Relaxed structures from a DFT study of an adlayer of Cp on Si-terminated C54-TiSi2(111)

They can include metastable forms and reference structures, such as a clean host or a free molecule. Learned potentials proposed many of the starting structures, and made any amorphous part.

A slab (C25H25Si48Ti24), relaxed in rev-vdW-DF2 with the first 30 atoms held:
122
Lattice="11.8869 0 0 -3.2621 11.4608 0 0 0 25" pbc="T T F"
Si 0.07 2.651 6
Si 6.014 2.651 6
Si 2.945 6.471 6
Si 8.889 6.471 6
Si -0.123 10.292 6
Si 5.82 10.292 6
Si 3.042 1.896 6.934
Si 8.986 1.896 6.934
Si -0.026 5.716 6.934
Si 5.917 5.716 6.934
Si 2.849 9.536 6.934
Si 8.792 9.536 6.934
Ti 5.072 0.384 7.256
Ti 11.016 0.384 7.256
Ti 2.004 4.204 7.256
Ti 7.947 4.204 7.256
Ti -1.065 8.024 7.256
Ti 4.879 8.024 7.256
Ti -0.968 3.448 8.19
Ti 4.975 3.448 8.19
Ti 1.907 7.269 8.19
Ti 7.85 7.269 8.19
Ti -1.162 11.089 8.19
Ti 4.782 11.089 8.19
Si 1.062 1.936 8.512
Si 7.005 1.936 8.512
Si 3.937 5.757 8.512
Si 9.88 5.757 8.512
Si 0.868 9.577 8.512
Si 6.812 9.577 8.512
Si 6.854 5.026 9.45
Si 3.79 8.842 9.445
Si 3.989 1.206 9.453
Si 9.931 1.205 9.466
Si 0.927 5.03 9.455
Si -2.177 8.848 9.454
Si 8.869 3.441 9.718
Si 2.933 3.451 9.715
Si 5.812 7.275 9.726
Si 2.743 11.09 9.723
Si -0.161 7.282 9.75
Si 8.675 11.108 9.762
Si -0.049 2.681 10.547
Si -0.23 10.362 10.542
Si 5.865 2.69 10.563
Si 2.845 6.512 10.567
Si 8.746 6.541 10.56
Si 5.707 10.371 10.572
Ti 2.002 1.184 11.138
Ti -1.072 5.011 11.13
Ti 1.821 8.812 11.135
Ti 7.924 1.198 11.161
Ti 4.892 5.011 11.194
Ti 7.744 8.85 11.183
Ti 5.002 0.428 11.912
Ti 1.944 4.246 11.882
Ti 7.778 4.201 11.861
Ti 4.767 8.013 11.889
Ti 10.897 0.421 12.003
Ti -1.138 8.02 12.053
Si 3.938 2.726 12.215
Si 9.793 2.756 12.212
Si 0.92 6.527 12.188
Si 3.769 10.346 12.217
Si -2.206 10.392 12.231
Si 6.84 6.553 12.262
Si 0.226 2.716 12.894
Si 0.132 10.145 12.899
Si 9.135 6.143 12.97
Si 6.067 10.011 13.021
Si 6.268 2.456 13.075
Si 3.206 6.275 13.104
H 5.079 0.41 13.955
C 1.026 11.142 14.348
H 9.571 1.188 14.506
C 10.128 0.282 14.732
C -1.658 7.525 14.712
H -2.108 8.513 14.659
C -0.297 7.221 14.827
H 0.498 7.959 14.803
H 2.681 1.188 14.884
C 9.473 6.281 14.949
H 2.435 9.437 14.886
H 0.321 0.974 15.025
C 6.226 10.436 14.996
C 11.47 0.175 15.078
C 6.219 2.639 15.055
H 6.892 4.802 15.138
C 3.261 6.484 15.091
C 3.292 0.347 15.212
H 5.134 2.807 15.174
C -0.166 5.835 15.163
H 2.3 7.007 15.23
C 1.631 10.096 15.211
C -1.418 5.274 15.256
H 0.769 5.298 15.284
H 4.639 8.287 15.26
H 10.251 4.226 15.439
H 8.479 6.292 15.405
H 5.196 10.405 15.367
C 7.057 3.784 15.486
C 4.43 7.263 15.564
C 7.269 9.612 15.59
C 8.444 10.33 15.617
H 2.671 4.363 15.7
H 6.347 0.48 15.791
C 6.752 1.489 15.818
C 3.37 5.192 15.805
H 7.132 8.579 15.905
H -2.48 9.985 15.987
C 7.982 3.339 16.387
C 5.152 6.493 16.43
C 1.009 10.128 16.431
C 0.025 11.186 16.432
C 7.796 1.917 16.587
C 4.493 5.211 16.582
H 8.725 3.944 16.902
H 6.07 6.78 16.944
H 4.851 4.4 17.213
H 8.395 1.297 17.254
H 1.212 9.459 17.267
H -0.619 11.439 17.273

A slab (C30H30Si48Ti24), relaxed in rev-vdW-DF2 with the first 30 atoms held:
132
Lattice="11.8869 0 0 -3.2621 11.4608 0 0 0 25" pbc="T T F"
Si 0.07 2.651 6
Si 6.014 2.651 6
Si 2.945 6.471 6
Si 8.889 6.471 6
Si -0.123 10.292 6
Si 5.82 10.292 6
Si 3.042 1.896 6.934
Si 8.986 1.896 6.934
Si -0.026 5.716 6.934
Si 5.917 5.716 6.934
Si 2.849 9.536 6.934
Si 8.792 9.536 6.934
Ti 5.072 0.384 7.256
Ti 11.016 0.384 7.256
Ti 2.004 4.204 7.256
Ti 7.947 4.204 7.256
Ti -1.065 8.024 7.256
Ti 4.879 8.024 7.256
Ti -0.968 3.448 8.19
Ti 4.975 3.448 8.19
Ti 1.907 7.269 8.19
Ti 7.85 7.269 8.19
Ti -1.162 11.089 8.19
Ti 4.782 11.089 8.19
Si 1.062 1.936 8.512
Si 7.005 1.936 8.512
Si 3.937 5.757 8.512
Si 9.88 5.757 8.512
Si 0.868 9.577 8.512
Si 6.812 9.577 8.512
Si 3.995 1.209 9.456
Si 9.938 1.209 9.456
Si 0.926 5.029 9.456
Si 6.869 5.029 9.456
Si -2.142 8.85 9.456
Si 3.801 8.85 9.456
Si 2.94 3.452 9.731
Si 8.883 3.451 9.73
Si -0.13 7.272 9.73
Si 5.814 7.272 9.731
Si 2.745 11.092 9.73
Si 8.689 11.092 9.731
Si -0.053 2.698 10.585
Si 5.89 2.698 10.586
Si 2.823 6.519 10.585
Si 8.765 6.518 10.585
Si -0.247 10.339 10.586
Si 5.698 10.339 10.586
Ti 2.022 1.189 11.147
Ti 7.964 1.188 11.145
Ti -1.047 5.008 11.146
Ti 4.896 5.009 11.148
Ti 1.828 8.828 11.146
Ti 7.772 8.829 11.147
Ti 4.962 0.377 11.915
Ti 10.906 0.377 11.916
Ti 1.894 4.197 11.915
Ti 7.836 4.197 11.914
Ti -1.176 8.017 11.914
Ti 4.768 8.017 11.915
Si 3.992 2.726 12.261
Si 9.933 2.725 12.258
Si 0.922 6.546 12.258
Si 6.866 6.546 12.26
Si -2.143 10.367 12.262
Si 3.799 10.366 12.259
Si 0.344 2.464 13.115
Si 6.291 2.461 13.114
Si 3.217 6.284 13.116
Si 9.164 6.281 13.115
Si 0.156 10.098 13.115
Si 6.096 10.101 13.116
H 6.173 0.717 14.849
H 9.057 4.534 14.846
H 0.052 8.355 14.85
H 0.188 0.731 14.86
H 3.071 4.547 14.859
H 5.958 8.366 14.86
H 2.747 1.526 15.011
H 8.711 1.567 15.02
C 0.492 1.786 14.971
C 6.452 1.778 14.968
H -0.298 5.405 15.012
H 5.625 5.359 15.002
C 3.369 5.603 14.972
C 9.328 5.597 14.968
H 2.588 9.214 15.008
H 8.514 9.174 14.998
C 0.327 9.417 14.969
C 6.257 9.421 14.972
C 1.877 2.019 15.438
C 7.828 2.04 15.444
C 4.754 5.846 15.435
C -1.183 5.87 15.441
C 1.706 9.684 15.438
C 7.644 9.662 15.431
H 4.504 2.601 15.803
H 10.455 2.657 15.815
H 7.376 6.397 15.814
H 1.442 6.458 15.826
H -1.619 10.23 15.816
H 4.334 10.281 15.828
C -0.348 2.604 15.87
C 5.588 2.57 15.866
C 2.526 6.413 15.876
C 8.461 6.379 15.872
C -0.534 10.205 15.872
C 5.418 10.233 15.877
C 1.842 2.915 16.472
C 7.766 2.928 16.483
C 4.716 6.739 16.47
C -1.249 6.755 16.481
C 1.646 10.571 16.477
C 7.609 10.556 16.466
C 0.466 3.276 16.737
C 6.381 3.256 16.742
C 3.338 7.09 16.741
C 9.25 7.07 16.747
C 0.261 10.894 16.744
C 6.233 10.909 16.74
H 2.699 3.309 17.018
H 8.611 3.339 17.037
H 5.572 7.14 17.013
H -0.406 7.174 17.032
H 2.493 10.985 17.026
H 8.467 10.954 17.009
H 3.18 0.131 17.507
H 9.171 0.157 17.502
H 0.142 3.988 17.496
H 6.036 3.956 17.503
H 3.012 7.797 17.503
H 8.902 7.764 17.511

A slab (C30H30Si48Ti24), relaxed in rev-vdW-DF2 with the first 30 atoms held:
132
Lattice="11.8869 0 0 -3.2621 11.4608 0 0 0 25" pbc="T T F"
Si 0.07 2.651 6
Si 6.014 2.651 6
Si 2.945 6.471 6
Si 8.889 6.471 6
Si -0.123 10.292 6
Si 5.82 10.292 6
Si 3.042 1.896 6.934
Si 8.986 1.896 6.934
Si -0.026 5.716 6.934
Si 5.917 5.716 6.934
Si 2.849 9.536 6.934
Si 8.792 9.536 6.934
Ti 5.072 0.384 7.256
Ti 11.016 0.384 7.256
Ti 2.004 4.204 7.256
Ti 7.947 4.204 7.256
Ti -1.065 8.024 7.256
Ti 4.879 8.024 7.256
Ti -0.968 3.448 8.19
Ti 4.975 3.448 8.19
Ti 1.907 7.269 8.19
Ti 7.85 7.269 8.19
Ti -1.162 11.089 8.19
Ti 4.782 11.089 8.19
Si 1.062 1.936 8.512
Si 7.005 1.936 8.512
Si 3.937 5.757 8.512
Si 9.88 5.757 8.512
Si 0.868 9.577 8.512
Si 6.812 9.577 8.512
Si 3.995 1.208 9.456
Si 9.938 1.209 9.456
Si 0.926 5.029 9.456
Si 6.87 5.029 9.456
Si -2.142 8.849 9.456
Si 3.8 8.849 9.456
Si 2.939 3.451 9.73
Si 8.883 3.451 9.731
Si -0.129 7.272 9.731
Si 5.814 7.271 9.729
Si 2.746 11.092 9.731
Si 8.689 11.092 9.73
Si -0.053 2.698 10.586
Si 5.892 2.698 10.586
Si 2.821 6.518 10.585
Si 8.766 6.518 10.585
Si -0.245 10.339 10.585
Si 5.697 10.338 10.585
Ti 2.022 1.187 11.145
Ti 7.965 1.188 11.146
Ti -1.047 5.008 11.146
Ti 4.896 5.008 11.143
Ti 1.828 8.828 11.147
Ti 7.771 8.828 11.145
Ti 4.963 0.376 11.916
Ti 10.905 0.375 11.915
Ti 1.894 4.196 11.915
Ti 7.837 4.196 11.916
Ti -1.175 8.016 11.916
Ti 4.768 8.016 11.914
Si 3.993 2.725 12.258
Si 9.937 2.725 12.261
Si 0.924 6.545 12.261
Si 6.865 6.544 12.255
Si -2.146 10.365 12.256
Si 3.799 10.365 12.259
Si 0.35 2.457 13.115
Si 6.292 2.457 13.117
Si 3.223 6.277 13.114
Si 9.163 6.282 13.115
Si 0.15 10.102 13.116
Si 6.097 10.097 13.113
H 0.235 0.709 14.844
H 3.108 4.522 14.837
H 5.99 8.341 14.835
H 6.14 0.713 14.854
H 8.999 4.541 14.855
H -0.023 8.361 14.854
H 8.701 1.51 14.998
H 2.777 1.561 15.002
C 0.516 1.768 14.966
C 6.445 1.767 14.969
H -0.322 5.324 14.998
H 5.649 5.375 15.001
C 3.388 5.582 14.962
C 9.31 5.593 14.968
H 2.545 9.136 14.997
H 8.522 9.217 15.005
C 0.291 9.413 14.969
C 6.26 9.403 14.962
C 1.896 2.03 15.435
C 7.832 2.001 15.43
C -1.189 5.821 15.43
C 4.767 5.843 15.433
C 1.68 9.635 15.43
C 7.635 9.677 15.436
H 4.524 2.635 15.822
H 10.46 2.585 15.817
H 1.443 6.396 15.813
H 7.394 6.475 15.818
H 4.306 10.196 15.809
H -1.622 10.299 15.822
C -0.342 2.556 15.874
C 5.608 2.583 15.872
C 2.528 6.367 15.87
C 8.477 6.416 15.869
C -0.538 10.236 15.872
C 5.39 10.18 15.868
C 1.839 2.913 16.478
C 7.8 2.897 16.464
C -1.216 6.718 16.462
C 4.709 6.725 16.477
C 1.656 10.53 16.464
C 7.566 10.559 16.48
C 0.455 3.239 16.748
C 6.425 3.257 16.736
C 3.325 7.049 16.746
C 9.297 7.086 16.732
C 0.284 10.902 16.736
C 6.178 10.869 16.746
H 2.688 3.324 17.027
H 8.659 3.293 17.006
H -0.355 7.11 17.005
H 5.557 7.135 17.028
H 2.519 10.919 17.006
H 8.409 10.978 17.031
H 9.09 0.099 17.512
H 3.231 0.155 17.497
H 0.116 3.935 17.514
H 6.104 3.968 17.495
H 2.984 7.743 17.513
H 8.98 7.801 17.491

A slab (C30H30Si48Ti24), relaxed in rev-vdW-DF2 with the first 30 atoms held:
132
Lattice="11.8869 0 0 -3.2621 11.4608 0 0 0 25" pbc="T T F"
Si 0.07 2.651 6
Si 6.014 2.651 6
Si 2.945 6.471 6
Si 8.889 6.471 6
Si -0.123 10.292 6
Si 5.82 10.292 6
Si 3.042 1.896 6.934
Si 8.986 1.896 6.934
Si -0.026 5.716 6.934
Si 5.917 5.716 6.934
Si 2.849 9.536 6.934
Si 8.792 9.536 6.934
Ti 5.072 0.384 7.256
Ti 11.016 0.384 7.256
Ti 2.004 4.204 7.256
Ti 7.947 4.204 7.256
Ti -1.065 8.024 7.256
Ti 4.879 8.024 7.256
Ti -0.968 3.448 8.19
Ti 4.975 3.448 8.19
Ti 1.907 7.269 8.19
Ti 7.85 7.269 8.19
Ti -1.162 11.089 8.19
Ti 4.782 11.089 8.19
Si 1.062 1.936 8.512
Si 7.005 1.936 8.512
Si 3.937 5.757 8.512
Si 9.88 5.757 8.512
Si 0.868 9.577 8.512
Si 6.812 9.577 8.512
Si 3.975 1.21 9.442
Si 6.861 5.023 9.448
Si 3.803 8.852 9.443
Si 9.912 1.204 9.459
Si 0.904 5.027 9.451
Si -2.18 8.848 9.453
Si 2.921 3.455 9.72
Si 8.869 3.46 9.748
Si -0.15 7.27 9.699
Si 5.81 7.264 9.732
Si 2.725 11.085 9.71
Si 8.668 11.104 9.77
Si 5.895 2.686 10.536
Si -0.249 10.352 10.544
Si -0.046 2.748 10.568
Si 2.842 6.527 10.553
Si 8.747 6.517 10.564
Si 5.707 10.357 10.565
Ti 1.977 1.177 11.114
Ti 4.884 4.975 11.132
Ti 1.799 8.817 11.073
Ti 7.92 1.18 11.171
Ti -1.099 5.037 11.16
Ti 7.743 8.817 11.2
Ti 4.972 0.414 11.915
Ti 1.916 4.259 11.945
Ti -1.124 8.046 11.878
Ti 4.762 8.041 11.909
Ti 7.873 4.233 11.98
Ti 10.948 0.401 12.056
Si 3.869 2.689 12.151
Si 9.895 2.739 12.191
Si 6.778 6.527 12.218
Si 0.875 6.556 12.154
Si -2.182 10.341 12.241
Si 3.72 10.346 12.153
Si 0.388 2.456 12.936
Si 3.26 6.189 12.922
Si 0.187 10.029 12.888
Si 6.164 2.49 12.979
Si 6.025 10.036 13.008
Si 9.082 6.446 13.066
H 4.824 0.513 14.005
H 1.623 4.574 13.985
H 4.233 8.151 14.303
H 9.723 1.208 14.443
C 1.086 3.644 14.372
H 7.679 4.621 14.425
C 1 11.051 14.364
C 3.863 7.132 14.565
H 8.484 7.986 14.735
H -0.739 8.241 14.732
C 10.101 0.245 14.776
H -0.94 4.604 14.788
H 2.263 0.51 14.893
C 6.113 3.04 14.923
H 5.217 3.672 14.929
C 7.45 3.658 14.894
H 2.805 9.778 14.882
H 5.846 6.119 14.985
C 9.158 7.141 14.959
C 5.987 10.518 14.974
H 2.954 2.566 15.075
H 1.674 7.537 15.076
C -0.109 4.015 15.174
C 1.845 10.174 15.202
H 4.918 10.64 15.182
C -0.166 11.363 15.223
H 0.302 0.659 15.338
C 1.954 2.915 15.321
C 4.807 6.25 15.279
C 2.592 7.014 15.329
C -1.354 7.565 15.326
C 8.089 11.428 15.31
C 8.301 2.887 15.659
C 6.802 9.581 15.725
C 6.232 1.913 15.834
H 9.366 3.06 15.794
C 8.063 10.123 15.893
H 5.412 1.266 16.14
C 8.715 6.325 16.111
H 6.467 8.599 16.06
C 7.546 1.823 16.248
H 7.722 5.904 16.235
C 4.144 5.641 16.311
C 2.777 6.101 16.333
C 0.037 3.494 16.43
H 8.913 9.631 16.366
C 1.221 9.975 16.402
C -0.025 10.703 16.412
C 1.312 2.82 16.523
C -1.02 7.004 16.524
H 7.954 1.067 16.918
H 4.569 4.907 16.997
H 2.006 5.743 17.013
C 9.735 6.245 17.015
H -0.068 7.119 17.041
H -0.687 3.577 17.24
H 1.594 9.351 17.214
H -0.749 10.693 17.227
H 1.697 2.322 17.413
H 9.7 5.718 17.969

A slab (C30H30Si48Ti24), relaxed in rev-vdW-DF2 with the first 30 atoms held:
132
Lattice="11.8869 0 0 -3.2621 11.4608 0 0 0 25" pbc="T T F"
Si 0.07 2.651 6
Si 6.014 2.651 6
Si 2.945 6.471 6
Si 8.889 6.471 6
Si -0.123 10.292 6
Si 5.82 10.292 6
Si 3.042 1.896 6.934
Si 8.986 1.896 6.934
Si -0.026 5.716 6.934
Si 5.917 5.716 6.934
Si 2.849 9.536 6.934
Si 8.792 9.536 6.934
Ti 5.072 0.384 7.256
Ti 11.016 0.384 7.256
Ti 2.004 4.204 7.256
Ti 7.947 4.204 7.256
Ti -1.065 8.024 7.256
Ti 4.879 8.024 7.256
Ti -0.968 3.448 8.19
Ti 4.975 3.448 8.19
Ti 1.907 7.269 8.19
Ti 7.85 7.269 8.19
Ti -1.162 11.089 8.19
Ti 4.782 11.089 8.19
Si 1.062 1.936 8.512
Si 7.005 1.936 8.512
Si 3.937 5.757 8.512
Si 9.88 5.757 8.512
Si 0.868 9.577 8.512
Si 6.812 9.577 8.512
Si 3.975 1.21 9.441
Si 6.861 5.024 9.447
Si 3.804 8.852 9.443
Si 9.912 1.205 9.46
Si 0.903 5.027 9.451
Si -2.18 8.847 9.453
Si 2.92 3.454 9.719
Si -0.15 7.27 9.7
Si 5.809 7.264 9.732
Si 2.725 11.084 9.709
Si 8.869 3.46 9.751
Si 8.668 11.103 9.768
Si 5.898 2.687 10.534
Si -0.25 10.351 10.544
Si -0.048 2.748 10.57
Si 2.842 6.527 10.552
Si 8.748 6.518 10.564
Si 5.706 10.355 10.563
Ti 1.975 1.177 11.11
Ti 4.883 4.975 11.13
Ti 1.799 8.816 11.07
Ti 7.922 1.177 11.173
Ti -1.1 5.037 11.161
Ti 7.742 8.818 11.199
Ti 4.974 0.414 11.913
Ti 1.918 4.26 11.945
Ti -1.124 8.046 11.881
Ti 4.764 8.045 11.911
Ti 7.871 4.233 11.992
Ti 10.954 0.403 12.051
Si 3.866 2.687 12.144
Si 9.895 2.738 12.195
Si 6.777 6.53 12.211
Si 0.874 6.556 12.153
Si -2.18 10.34 12.239
Si 3.716 10.343 12.151
Si 0.393 2.457 12.94
Si 3.261 6.191 12.919
Si 0.195 10.028 12.886
Si 6.16 2.49 12.97
Si 6.023 10.049 13.006
Si 9.081 6.447 13.067
H 4.831 0.524 13.998
H 1.646 4.573 13.983
H 4.225 8.162 14.296
C 1.094 3.652 14.37
H 7.567 4.68 14.354
C 1.004 11.064 14.357
H 9.849 1.211 14.466
C 3.852 7.145 14.56
H 8.429 7.957 14.746
H -0.806 8.3 14.731
C 10.162 0.232 14.819
H 2.256 0.517 14.842
C 7.396 3.697 14.806
H -0.919 4.639 14.767
C 6.077 3.051 14.92
H 5.159 3.65 14.928
H 2.806 9.802 14.915
H 5.829 6.131 15.003
C 9.132 7.134 14.964
C 5.985 10.544 14.966
H 2.944 2.554 15.091
H 1.659 7.556 15.05
H 4.917 10.721 15.144
C -0.103 4.036 15.16
C 1.838 10.195 15.214
C -0.177 11.377 15.193
C 1.946 2.913 15.326
C 4.787 6.263 15.284
C 2.574 7.031 15.312
C -1.392 7.598 15.324
C 8.108 11.355 15.406
H 0.353 0.542 15.464
C 8.306 2.947 15.532
H 9.373 3.144 15.607
C 6.722 9.565 15.746
C 6.268 1.94 15.827
C 7.996 10.049 15.978
C 8.722 6.299 16.114
H 6.328 8.597 16.059
H 5.481 1.273 16.178
C 7.609 1.879 16.17
H 7.744 5.846 16.244
C 4.113 5.656 16.31
C 2.747 6.12 16.319
C 0.021 3.507 16.415
C 1.194 10.001 16.405
C -0.056 10.724 16.389
C 1.288 2.819 16.52
C -1.031 7.04 16.515
H 8.798 9.518 16.49
H 8.066 1.135 16.822
H 4.529 4.922 17.001
H 1.968 5.764 16.991
C 9.751 6.245 17.011
H -0.079 7.181 17.026
H -0.713 3.592 17.215
H 1.555 9.383 17.227
H -0.797 10.714 17.188
H 1.658 2.314 17.413
H 9.739 5.714 17.963

A slab (C35H35Si48Ti24), relaxed in rev-vdW-DF2 with the first 30 atoms held:
142
Lattice="11.8869 0 0 -3.2621 11.4608 0 0 0 25" pbc="T T F"
Si 0.07 2.651 6
Si 6.014 2.651 6
Si 2.945 6.471 6
Si 8.889 6.471 6
Si -0.123 10.292 6
Si 5.82 10.292 6
Si 3.042 1.896 6.934
Si 8.986 1.896 6.934
Si -0.026 5.716 6.934
Si 5.917 5.716 6.934
Si 2.849 9.536 6.934
Si 8.792 9.536 6.934
Ti 5.072 0.384 7.256
Ti 11.016 0.384 7.256
Ti 2.004 4.204 7.256
Ti 7.947 4.204 7.256
Ti -1.065 8.024 7.256
Ti 4.879 8.024 7.256
Ti -0.968 3.448 8.19
Ti 4.975 3.448 8.19
Ti 1.907 7.269 8.19
Ti 7.85 7.269 8.19
Ti -1.162 11.089 8.19
Ti 4.782 11.089 8.19
Si 1.062 1.936 8.512
Si 7.005 1.936 8.512
Si 3.937 5.757 8.512
Si 9.88 5.757 8.512
Si 0.868 9.577 8.512
Si 6.812 9.577 8.512
Si 3.964 1.184 9.446
Si 9.938 1.214 9.437
Si 0.945 5.022 9.448
Si 6.86 5.051 9.435
Si 3.789 8.862 9.44
Si -2.158 8.837 9.45
Si 2.926 3.438 9.71
Si 8.859 3.469 9.726
Si -0.158 7.271 9.73
Si 5.802 7.316 9.735
Si 2.734 11.096 9.697
Si 8.706 11.091 9.726
Si 2.869 6.562 10.524
Si -0.017 2.678 10.576
Si 5.937 2.737 10.551
Si -0.264 10.277 10.64
Si 5.672 10.325 10.566
Si 8.842 6.506 10.68
Ti 7.971 1.194 11.098
Ti -1.003 4.967 11.079
Ti 4.868 5.006 11.075
Ti 7.748 8.83 11.149
Ti 2.027 1.16 11.188
Ti 1.845 8.813 11.159
Ti 4.937 0.34 11.848
Ti 10.859 0.378 11.841
Ti 1.93 4.087 11.98
Ti 7.876 4.218 11.997
Ti -1.138 7.994 11.971
Ti 4.728 8.042 11.998
Si 6.816 6.532 12.11
Si 4.062 2.714 12.185
Si 9.941 2.729 12.192
Si -2.248 10.358 12.301
Si 3.741 10.393 12.255
Si 0.878 6.453 12.39
Si 6.365 2.196 12.935
Si 3.27 6.162 12.964
Si 6.031 10.205 13.033
Si 0.255 2.316 13.137
Si 8.71 7.205 13.299
Si -0.147 10.738 13.298
H -0.928 7.53 13.909
H 1.757 3.793 14.04
C 0.084 6.987 14.135
H 5.537 7.201 14.158
C 7.039 3.817 14.444
H 6.301 4.612 14.38
H 8.976 4.891 14.383
C 2.758 4.046 14.469
C 8.438 3.962 14.521
C 5.273 8.159 14.618
H 1.477 8.688 14.625
H -0.874 4.993 14.69
C 3.115 5.419 14.84
H 7.3 9.1 14.813
C 6.216 9.26 14.819
H 1.52 1.405 14.882
C 6.733 2.438 14.881
C 9 2.759 15.04
C -0.321 5.868 15.027
C 0.898 7.853 15.008
H 2.397 10.917 15.013
H 8.093 11.225 15.032
C 0.494 1.792 15.057
H 2.272 6.061 15.124
H 3.494 2.082 15.173
H 10.055 2.604 15.23
C 3.526 3.168 15.214
C 7.987 1.851 15.263
H 5.79 2.146 15.336
C 8.723 7.208 15.289
C 0.134 10.782 15.291
H 9.545 6.465 15.405
C 4.158 8.406 15.406
H 0.033 9.68 15.394
H 3.269 7.795 15.465
H -1.842 9.056 15.508
C 11.531 0.69 15.577
H 8.093 0.828 15.605
C 1.53 11.173 15.622
C 4.134 5.277 15.876
C 9.224 8.469 15.908
C 5.627 10.078 15.854
C 4.34 3.936 16.106
H 7.035 5.88 16.069
C 0.502 2.781 16.168
H 1.057 3.71 16.164
C 7.614 6.791 16.188
C 4.38 9.581 16.174
C 0.129 6.126 16.294
C 0.881 7.358 16.286
H 6.103 10.953 16.275
H 4.594 6.098 16.42
C -0.665 11.351 16.403
H -1.731 11.198 16.534
C 4.793 0.408 16.797
C 11.123 1.001 16.842
H 5.012 3.521 16.856
H 3.679 10.004 16.89
H 1.402 7.782 17.146
C 8.524 8.711 17.052
C -0.242 2.301 17.203
H -0.026 5.494 17.167
C 7.527 7.674 17.224
C 3.434 0.509 17.287
H 5.671 0.814 17.302
H 10.528 0.38 17.512
H 8.681 9.55 17.73
H 6.824 7.616 18.055
H 3.132 0.986 18.219
H -0.414 2.802 18.156

A slab (C35H35Si48Ti24), relaxed in rev-vdW-DF2 with the first 30 atoms held:
142
Lattice="11.8869 0 0 -3.2621 11.4608 0 0 0 25" pbc="T T F"
Si 0.07 2.651 6
Si 6.014 2.651 6
Si 2.945 6.471 6
Si 8.889 6.471 6
Si -0.123 10.292 6
Si 5.82 10.292 6
Si 3.042 1.896 6.934
Si 8.986 1.896 6.934
Si -0.026 5.716 6.934
Si 5.917 5.716 6.934
Si 2.849 9.536 6.934
Si 8.792 9.536 6.934
Ti 5.072 0.384 7.256
Ti 11.016 0.384 7.256
Ti 2.004 4.204 7.256
Ti 7.947 4.204 7.256
Ti -1.065 8.024 7.256
Ti 4.879 8.024 7.256
Ti -0.968 3.448 8.19
Ti 4.975 3.448 8.19
Ti 1.907 7.269 8.19
Ti 7.85 7.269 8.19
Ti -1.162 11.089 8.19
Ti 4.782 11.089 8.19
Si 1.062 1.936 8.512
Si 7.005 1.936 8.512
Si 3.937 5.757 8.512
Si 9.88 5.757 8.512
Si 0.868 9.577 8.512
Si 6.812 9.577 8.512
Si 3.963 1.185 9.446
Si 9.938 1.216 9.438
Si 0.945 5.023 9.449
Si 6.86 5.051 9.436
Si -2.157 8.839 9.45
Si 3.791 8.863 9.44
Si 2.927 3.439 9.711
Si 8.858 3.471 9.727
Si -0.158 7.272 9.729
Si 5.803 7.317 9.735
Si 2.733 11.097 9.697
Si 8.706 11.092 9.726
Si 5.935 2.737 10.549
Si 2.87 6.561 10.523
Si -0.018 2.681 10.575
Si -0.262 10.278 10.647
Si 5.672 10.329 10.564
Si 8.84 6.508 10.679
Ti 7.97 1.197 11.102
Ti -1.004 4.97 11.08
Ti 4.869 5.008 11.08
Ti 7.748 8.834 11.149
Ti 2.025 1.165 11.187
Ti 1.849 8.812 11.155
Ti 4.935 0.342 11.849
Ti 10.861 0.383 11.84
Ti 1.929 4.095 11.979
Ti 7.876 4.225 11.997
Ti -1.14 7.995 11.968
Ti 4.729 8.047 11.995
Si 6.816 6.538 12.112
Si 4.055 2.716 12.186
Si 9.939 2.733 12.193
Si -2.244 10.361 12.304
Si 3.739 10.395 12.255
Si 0.876 6.457 12.388
Si 6.355 2.21 12.934
Si 3.269 6.171 12.963
Si 6.03 10.212 13.027
Si 0.255 2.324 13.136
Si 8.71 7.209 13.301
Si -0.155 10.771 13.31
H -0.936 7.532 13.903
H 1.743 3.824 14.05
C 0.084 7.003 14.131
H 5.531 7.21 14.168
H 6.326 4.655 14.381
H 9.009 4.89 14.398
C 7.053 3.85 14.451
C 8.452 3.971 14.531
C 2.741 4.075 14.483
C 5.27 8.171 14.621
H 1.463 8.723 14.594
H -0.857 5.009 14.716
C 3.107 5.448 14.844
H 7.298 9.111 14.808
C 6.215 9.271 14.815
H 1.522 1.434 14.891
C 6.721 2.474 14.873
C 8.993 2.753 15.041
C -0.311 5.894 15.04
C 0.892 7.888 14.99
H 2.393 10.954 15.001
H 8.12 11.226 15.035
C 0.491 1.808 15.061
H 2.271 6.1 15.125
H 3.478 2.112 15.188
H 10.045 2.576 15.229
C 3.511 3.198 15.225
C 7.964 1.862 15.257
H 5.775 2.199 15.332
C 8.728 7.231 15.291
C 0.133 10.819 15.303
H 9.553 6.491 15.41
C 4.152 8.429 15.403
H 0.032 9.717 15.407
H 3.26 7.823 15.464
H -1.843 9.086 15.487
C 11.542 0.695 15.579
H 8.051 0.834 15.59
C 1.533 11.21 15.62
C 5.626 10.102 15.838
C 4.132 5.306 15.875
C 9.228 8.499 15.897
C 4.334 3.966 16.109
H 7.05 5.903 16.092
C 0.481 2.799 16.171
H 1.021 3.736 16.167
C 7.626 6.818 16.2
C 4.376 9.611 16.159
H 6.1 10.983 16.247
C 0.139 6.173 16.302
C 0.881 7.411 16.275
H 4.597 6.128 16.414
C -0.653 11.389 16.424
H -1.718 11.238 16.565
C 4.808 0.445 16.795
C 11.127 1.001 16.844
H 5.008 3.552 16.858
H 3.674 10.044 16.869
C 8.534 8.747 17.043
H 1.398 7.853 17.128
C -0.258 2.308 17.204
H -0.007 5.551 17.184
C 7.542 7.709 17.229
C 3.455 0.546 17.299
H 5.692 0.851 17.29
H 10.541 0.37 17.512
H 8.693 9.593 17.712
H 6.844 7.655 18.065
H 3.163 1.024 18.234
H -0.44 2.807 18.156
